Relaxed structures from a DFT study of Si2H6 adsorbed on bare Co(0001)

They can include metastable forms and reference structures, such as a clean host or a free molecule. Learned potentials proposed many of the starting structures, and made any amorphous part.

A slab (64 Co, 6 H and 2 Si atoms, net moment 114.9 μB), relaxed in r2SCAN+rVV10 with the first 32 atoms held:
72
Lattice="9.8533 0 0 -4.9267 8.5332 0 0 0 27" pbc="T T F"
Co 0 1.422 5
Co 2.463 1.422 5
Co 4.927 1.422 5
Co 7.39 1.422 5
Co -1.232 3.555 5
Co 1.232 3.555 5
Co 3.695 3.555 5
Co 6.158 3.555 5
Co -2.463 5.689 5
Co 0 5.689 5
Co 2.463 5.689 5
Co 4.927 5.689 5
Co -3.695 7.822 5
Co -1.232 7.822 5
Co 1.232 7.822 5
Co 3.695 7.822 5
Co 1.232 0.711 7.001
Co 3.695 0.711 7.001
Co 6.158 0.711 7.001
Co 8.622 0.711 7.001
Co 0 2.844 7.001
Co 2.463 2.844 7.001
Co 4.927 2.844 7.001
Co 7.39 2.844 7.001
Co -1.232 4.978 7.001
Co 1.232 4.978 7.001
Co 3.695 4.978 7.001
Co 6.158 4.978 7.001
Co -2.463 7.111 7.001
Co 0 7.111 7.001
Co 2.463 7.111 7.001
Co 4.927 7.111 7.001
Co -1.264 7.845 9.048
Co 1.2 7.843 9.047
Co -0.029 1.424 9.132
Co 2.417 1.447 9.077
Co 7.377 1.444 9.077
Co 4.897 1.452 9.066
Co -1.253 3.558 9.076
Co 1.194 3.56 9.077
Co 3.672 3.57 9.059
Co 6.127 3.571 9.058
Co -2.495 5.696 9.053
Co -0.031 5.704 9.054
Co 2.432 5.697 9.053
Co 4.896 5.704 9.056
Co -3.725 7.843 9.054
Co 3.661 7.842 9.053
Co 3.699 0.723 10.978
Co 6.108 0.723 10.976
Co 2.459 2.887 11.044
Co -1.247 5.005 10.991
Co 1.193 5.008 10.994
Co 3.656 5.011 11.001
Co 6.144 5.011 11
Co -2.471 7.102 10.961
Co -0.026 7.13 10.97
Co 2.419 7.102 10.962
Co 4.901 7.112 10.953
Co 8.538 0.649 11.064
Co 1.271 0.652 11.068
Co -0.026 2.89 11.077
Co 4.902 2.874 11.058
Co 7.343 2.883 11.05
H 3.619 3.566 12.046
H 6.192 3.569 12.049
H 1.325 0.474 12.72
H 8.508 0.456 12.711
Si 1.247 2.129 12.813
Si 8.552 2.112 12.814
H 1.695 2.325 14.217
H 8.115 2.286 14.225

A slab (64 Co, 6 H and 2 Si atoms, net moment 101.3 μB), relaxed in rev-vdW-DF2 with the first 32 atoms held:
72
Lattice="9.8918 0 0 -4.9459 8.5665 0 0 0 27.1053" pbc="T T F"
Co 0 1.428 5.019
Co 2.473 1.428 5.019
Co 4.946 1.428 5.019
Co 7.419 1.428 5.019
Co -1.237 3.569 5.019
Co 1.237 3.569 5.019
Co 3.709 3.569 5.019
Co 6.182 3.569 5.019
Co -2.473 5.711 5.019
Co 0 5.711 5.019
Co 2.473 5.711 5.019
Co 4.946 5.711 5.019
Co -3.709 7.853 5.019
Co -1.237 7.853 5.019
Co 1.237 7.853 5.019
Co 3.709 7.853 5.019
Co 1.237 0.714 7.028
Co 3.709 0.714 7.028
Co 6.182 0.714 7.028
Co 8.656 0.714 7.028
Co 0 2.855 7.028
Co 2.473 2.855 7.028
Co 4.946 2.855 7.028
Co 7.419 2.855 7.028
Co -1.237 4.997 7.028
Co 1.237 4.997 7.028
Co 3.709 4.997 7.028
Co 6.182 4.997 7.028
Co -2.473 7.139 7.028
Co 0 7.139 7.028
Co 2.473 7.139 7.028
Co 4.946 7.139 7.028
Co 0.004 1.421 9.066
Co 2.476 1.436 9.058
Co 4.951 1.425 9.066
Co 7.426 1.433 9.058
Co -1.23 3.572 9.063
Co 1.242 3.572 9.067
Co 3.715 3.57 9.063
Co 6.186 3.572 9.066
Co -2.47 5.718 9.051
Co 0.007 5.698 9.069
Co 2.477 5.712 9.052
Co 4.948 5.71 9.067
Co -3.708 7.853 9.061
Co -1.236 7.851 9.068
Co 1.238 7.852 9.058
Co 3.718 7.855 9.059
Co 3.73 0.714 11.017
Co 6.167 0.714 11.001
Co 2.496 2.847 11.003
Co 4.949 2.854 10.996
Co 7.402 2.857 11.003
Co 3.731 4.993 10.998
Co 6.175 4.998 11.022
Co -2.472 7.132 11.05
Co 0.005 7.143 10.997
Co 2.475 7.136 10.994
Co 4.946 7.133 10.995
Co 1.3 0.679 11.058
Co 8.581 0.669 11.062
Co -0.002 2.864 11.054
Co -1.275 5.015 11.059
Co 1.301 5.031 11.056
H 2.459 0.016 12.046
H -2.434 5.683 12.053
H 8.262 0.542 12.588
H 1.599 5.128 12.61
Si -0.021 1.384 12.703
Si 0.026 4.313 12.729
H 0.038 1.304 14.197
H -0.048 4.38 14.221

A slab (64 Co, 6 H and 2 Si atoms, net moment 103.6 μB), relaxed in vdW-DF2 with the first 32 atoms held:
72
Lattice="10.2031 0 0 -5.1016 8.8362 0 0 0 27.9585" pbc="T T F"
Co 0 1.472 5.178
Co 2.55 1.472 5.178
Co 5.102 1.472 5.178
Co 7.652 1.472 5.178
Co -1.276 3.681 5.178
Co 1.276 3.681 5.178
Co 3.826 3.681 5.178
Co 6.377 3.681 5.178
Co -2.55 5.891 5.178
Co 0 5.891 5.178
Co 2.55 5.891 5.178
Co 5.102 5.891 5.178
Co -3.826 8.1 5.178
Co -1.276 8.1 5.178
Co 1.276 8.1 5.178
Co 3.826 8.1 5.178
Co 1.276 0.736 7.249
Co 3.826 0.736 7.249
Co 6.377 0.736 7.249
Co 8.928 0.736 7.249
Co 0 2.945 7.249
Co 2.55 2.945 7.249
Co 5.102 2.945 7.249
Co 7.652 2.945 7.249
Co -1.276 5.155 7.249
Co 1.276 5.155 7.249
Co 3.826 5.155 7.249
Co 6.377 5.155 7.249
Co -2.55 7.363 7.249
Co 0 7.363 7.249
Co 2.55 7.363 7.249
Co 5.102 7.363 7.249
Co 2.542 1.469 9.348
Co 5.11 1.471 9.341
Co 3.833 3.676 9.344
Co 6.386 3.676 9.345
Co -2.534 5.88 9.344
Co 2.548 5.879 9.343
Co 5.11 5.886 9.332
Co -3.819 8.108 9.346
Co -1.269 8.099 9.335
Co 1.284 8.099 9.334
Co 3.836 8.112 9.347
Co 0.007 1.475 9.389
Co 7.679 1.47 9.351
Co -1.255 3.685 9.382
Co 1.271 3.684 9.383
Co 0.008 5.867 9.375
Co 3.854 0.74 11.332
Co 6.363 0.74 11.332
Co 2.584 2.935 11.329
Co 5.107 2.938 11.342
Co 7.63 2.938 11.33
Co 3.85 5.139 11.332
Co 6.362 5.139 11.333
Co 5.109 7.318 11.304
Co -2.544 7.361 11.318
Co 0.005 7.407 11.306
Co 2.555 7.362 11.313
Co 1.36 0.68 11.436
Co 8.856 0.68 11.442
Co -1.341 5.201 11.434
Co 1.351 5.202 11.439
Co 0.006 2.959 11.501
H 1.347 0.431 13.063
H 8.889 0.448 13.081
H 1.307 5.434 13.102
H -1.307 5.45 13.084
Si 0.017 1.436 13.167
Si -0.002 4.445 13.198
H 0.032 1.564 14.645
H -0.016 4.291 14.674

A slab (64 Co, 6 H and 2 Si atoms, net moment 106.3 μB), relaxed in RPBE with the first 32 atoms held:
72
Lattice="10.0524 0 0 -5.0262 8.7056 0 0 0 27.5454" pbc="T T F"
Co 0 1.451 5.101
Co 2.513 1.451 5.101
Co 5.027 1.451 5.101
Co 7.539 1.451 5.101
Co -1.257 3.627 5.101
Co 1.257 3.627 5.101
Co 3.77 3.627 5.101
Co 6.282 3.627 5.101
Co -2.513 5.804 5.101
Co 0 5.804 5.101
Co 2.513 5.804 5.101
Co 5.026 5.804 5.101
Co -3.77 7.98 5.101
Co -1.257 7.98 5.101
Co 1.257 7.98 5.101
Co 3.77 7.98 5.101
Co 1.257 0.725 7.142
Co 3.77 0.725 7.142
Co 6.282 0.725 7.142
Co 8.796 0.725 7.142
Co 0 2.901 7.142
Co 2.513 2.901 7.142
Co 5.027 2.901 7.142
Co 7.539 2.901 7.142
Co -1.257 5.079 7.142
Co 1.257 5.079 7.142
Co 3.77 5.079 7.142
Co 6.282 5.079 7.142
Co -2.513 7.255 7.142
Co 0 7.255 7.142
Co 2.513 7.255 7.142
Co 5.027 7.255 7.142
Co -0.002 1.452 9.236
Co 2.503 1.458 9.213
Co 5.024 1.454 9.212
Co 7.549 1.459 9.216
Co -1.254 3.637 9.229
Co 1.251 3.637 9.233
Co 3.766 3.63 9.215
Co 6.282 3.63 9.215
Co -2.511 5.807 9.211
Co 0 5.791 9.232
Co 2.505 5.805 9.211
Co 5.024 5.809 9.208
Co -3.771 7.986 9.212
Co -1.258 7.983 9.212
Co 1.254 7.984 9.211
Co 3.768 7.992 9.214
Co 1.33 0.677 11.246
Co 3.789 0.731 11.172
Co 6.268 0.731 11.171
Co 2.53 2.895 11.18
Co 5.026 2.899 11.171
Co 7.522 2.902 11.18
Co -1.317 5.125 11.243
Co 3.784 5.071 11.17
Co 6.265 5.071 11.171
Co 5.027 7.235 11.156
Co -2.513 7.255 11.176
Co 0 7.284 11.161
Co 2.512 7.256 11.168
Co 8.726 0.681 11.257
Co -0.001 2.915 11.26
Co 1.316 5.121 11.254
H 1.451 0.358 12.796
H 8.635 0.436 12.838
H -1.405 5.443 12.813
Si 0.024 1.421 12.925
H 1.387 5.369 12.854
Si -0.021 4.377 12.951
H 0.053 1.434 14.422
H -0.048 4.341 14.448

The free adsorbate (6 H and 2 Si atoms), relaxed in rev-vdW-DF2:
8
pbc="F F F"
Si -0.324 0.709 0.873
H -0.708 2.049 0.338
H -1.494 0.136 1.603
H 0.798 0.888 1.842
Si 0.324 -0.709 -0.873
H -0.797 -0.887 -1.842
H 0.707 -2.049 -0.339
H 1.495 -0.136 -1.601

The free adsorbate (6 H and 2 Si atoms), relaxed in vdW-DF2:
8
pbc="F F F"
Si -0.327 0.715 0.88
H -0.708 2.046 0.351
H -1.488 0.146 1.605
H 0.787 0.893 1.843
Si 0.327 -0.715 -0.88
H -0.786 -0.892 -1.843
H 0.707 -2.047 -0.351
H 1.489 -0.146 -1.604

The free adsorbate (6 H and 2 Si atoms), relaxed in RPBE:
8
pbc="F F F"
Si -0.327 0.715 0.88
H -0.712 2.059 0.345
H -1.5 0.14 1.612
H 0.798 0.895 1.853
Si 0.327 -0.715 -0.88
H -0.798 -0.894 -1.854
H 0.711 -2.06 -0.346
H 1.501 -0.14 -1.611

A slab (64 Co, 6 H and 2 Si atoms, net moment 101.7 μB), relaxed in rev-vdW-DF2 with the first 32 atoms held:
72
Lattice="9.8918 0 0 -4.9459 8.5665 0 0 0 27.1053" pbc="T T F"
Co 0 1.428 5.019
Co 2.473 1.428 5.019
Co 4.946 1.428 5.019
Co 7.419 1.428 5.019
Co -1.237 3.569 5.019
Co 1.237 3.569 5.019
Co 3.709 3.569 5.019
Co 6.182 3.569 5.019
Co -2.473 5.711 5.019
Co 0 5.711 5.019
Co 2.473 5.711 5.019
Co 4.946 5.711 5.019
Co -3.709 7.853 5.019
Co -1.237 7.853 5.019
Co 1.237 7.853 5.019
Co 3.709 7.853 5.019
Co 1.237 0.714 7.028
Co 3.709 0.714 7.028
Co 6.182 0.714 7.028
Co 8.656 0.714 7.028
Co 0 2.855 7.028
Co 2.473 2.855 7.028
Co 4.946 2.855 7.028
Co 7.419 2.855 7.028
Co -1.237 4.997 7.028
Co 1.237 4.997 7.028
Co 3.709 4.997 7.028
Co 6.182 4.997 7.028
Co -2.473 7.139 7.028
Co 0 7.139 7.028
Co 2.473 7.139 7.028
Co 4.946 7.139 7.028
Co 3.718 3.567 9.042
Co 6.181 3.566 9.044
Co 0.003 1.408 9.099
Co 2.466 1.425 9.068
Co 4.95 1.429 9.066
Co 7.434 1.426 9.069
Co -1.227 3.553 9.067
Co 1.235 3.552 9.066
Co -2.469 5.702 9.062
Co 0.002 5.704 9.068
Co 2.471 5.702 9.061
Co 4.947 5.71 9.062
Co -3.706 7.846 9.051
Co -1.232 7.849 9.061
Co 3.714 7.846 9.051
Co 1.238 7.852 9.061
Co 3.735 0.707 10.999
Co 6.164 0.71 11.002
Co 2.517 2.886 11.034
Co 4.949 2.864 11.048
Co 7.385 2.89 11.034
Co -1.226 5.001 11.018
Co 1.228 4.999 11.016
Co 3.705 5.013 11.013
Co 6.189 5.012 11.015
Co -2.454 7.11 10.996
Co 0.004 7.135 11.001
Co 2.46 7.11 10.993
Co 4.95 7.115 10.984
Co 1.295 0.634 11.058
Co 8.603 0.635 11.058
Co 0.005 2.877 11.074
H 3.645 3.535 12.036
H 6.244 3.534 12.036
H 1.381 0.418 12.658
H 8.525 0.422 12.658
Si 1.344 2.135 12.757
Si 8.562 2.137 12.759
H 1.63 2.241 14.222
H 8.286 2.232 14.227

A slab (64 Co, 6 H and 2 Si atoms, net moment 104.3 μB), relaxed in vdW-DF2 with the first 32 atoms held:
72
Lattice="10.2031 0 0 -5.1016 8.8362 0 0 0 27.9585" pbc="T T F"
Co 0 1.472 5.178
Co 2.55 1.472 5.178
Co 5.102 1.472 5.178
Co 7.652 1.472 5.178
Co -1.276 3.681 5.178
Co 1.276 3.681 5.178
Co 3.826 3.681 5.178
Co 6.377 3.681 5.178
Co -2.55 5.891 5.178
Co 0 5.891 5.178
Co 2.55 5.891 5.178
Co 5.102 5.891 5.178
Co -3.826 8.1 5.178
Co -1.276 8.1 5.178
Co 1.276 8.1 5.178
Co 3.826 8.1 5.178
Co 1.276 0.736 7.249
Co 3.826 0.736 7.249
Co 6.377 0.736 7.249
Co 8.928 0.736 7.249
Co 0 2.945 7.249
Co 2.55 2.945 7.249
Co 5.102 2.945 7.249
Co 7.652 2.945 7.249
Co -1.276 5.155 7.249
Co 1.276 5.155 7.249
Co 3.826 5.155 7.249
Co 6.377 5.155 7.249
Co -2.55 7.363 7.249
Co 0 7.363 7.249
Co 2.55 7.363 7.249
Co 5.102 7.363 7.249
Co 5.108 1.48 9.345
Co 3.834 3.672 9.332
Co 6.378 3.671 9.334
Co -2.55 5.875 9.341
Co 0.002 5.881 9.344
Co 2.554 5.875 9.339
Co 5.104 5.883 9.348
Co -3.821 8.098 9.347
Co -1.271 8.094 9.341
Co 1.278 8.096 9.341
Co 3.832 8.098 9.345
Co 0.004 1.448 9.425
Co 2.537 1.471 9.371
Co 7.676 1.472 9.371
Co -1.263 3.654 9.366
Co 1.272 3.653 9.365
Co 3.865 0.721 11.327
Co 6.348 0.723 11.328
Co -1.259 5.167 11.345
Co 1.262 5.166 11.344
Co -2.525 7.324 11.328
Co 2.534 7.324 11.324
Co 5.107 7.331 11.317
Co 0.004 7.359 11.34
Co 1.358 0.64 11.439
Co 8.854 0.641 11.434
Co 5.105 2.946 11.404
Co 2.591 2.978 11.411
Co 7.624 2.981 11.411
Co 3.815 5.174 11.358
Co 6.393 5.173 11.359
Co 0.004 2.979 11.456
H 3.787 3.668 12.373
H 6.419 3.664 12.372
H 8.837 0.606 13.147
H 1.378 0.614 13.158
Si 1.36 2.239 13.181
Si 8.857 2.233 13.179
H 1.684 2.474 14.613
H 8.553 2.451 14.617

A slab (64 Co, 6 H and 2 Si atoms, net moment 107.1 μB), relaxed in RPBE with the first 32 atoms held:
72
Lattice="10.0524 0 0 -5.0262 8.7056 0 0 0 27.5454" pbc="T T F"
Co 0 1.451 5.101
Co 2.513 1.451 5.101
Co 5.027 1.451 5.101
Co 7.539 1.451 5.101
Co -1.257 3.627 5.101
Co 1.257 3.627 5.101
Co 3.77 3.627 5.101
Co 6.282 3.627 5.101
Co -2.513 5.804 5.101
Co 0 5.804 5.101
Co 2.513 5.804 5.101
Co 5.026 5.804 5.101
Co -3.77 7.98 5.101
Co -1.257 7.98 5.101
Co 1.257 7.98 5.101
Co 3.77 7.98 5.101
Co 1.257 0.725 7.142
Co 3.77 0.725 7.142
Co 6.282 0.725 7.142
Co 8.796 0.725 7.142
Co 0 2.901 7.142
Co 2.513 2.901 7.142
Co 5.027 2.901 7.142
Co 7.539 2.901 7.142
Co -1.257 5.079 7.142
Co 1.257 5.079 7.142
Co 3.77 5.079 7.142
Co 6.282 5.079 7.142
Co -2.513 7.255 7.142
Co 0 7.255 7.142
Co 2.513 7.255 7.142
Co 5.027 7.255 7.142
Co 2.497 1.452 9.231
Co 5.025 1.457 9.221
Co 7.551 1.452 9.23
Co -1.253 3.611 9.227
Co 1.25 3.61 9.227
Co 3.772 3.624 9.202
Co 6.277 3.623 9.204
Co -2.518 5.796 9.213
Co -0.005 5.798 9.218
Co 2.507 5.796 9.213
Co 5.021 5.802 9.215
Co -3.772 7.978 9.212
Co -1.259 7.981 9.213
Co 1.252 7.982 9.212
Co 3.768 7.978 9.209
Co -0.002 1.432 9.269
Co 8.736 0.646 11.247
Co 3.795 0.721 11.179
Co 6.26 0.723 11.179
Co 2.547 2.934 11.228
Co 5.026 2.914 11.234
Co 7.507 2.935 11.231
Co -1.251 5.085 11.192
Co 1.244 5.084 11.192
Co 3.758 5.09 11.193
Co 6.289 5.089 11.193
Co -2.497 7.226 11.167
Co 2.495 7.227 11.164
Co 5.026 7.231 11.158
Co -0.001 7.253 11.172
Co 1.317 0.647 11.255
Co 0 2.928 11.254
H 3.711 3.598 12.216
H 6.342 3.597 12.217
H 1.369 0.493 12.903
H 8.69 0.474 12.888
Si 1.325 2.178 12.978
Si 8.731 2.164 12.976
H 1.664 2.334 14.431
H 8.413 2.291 14.436
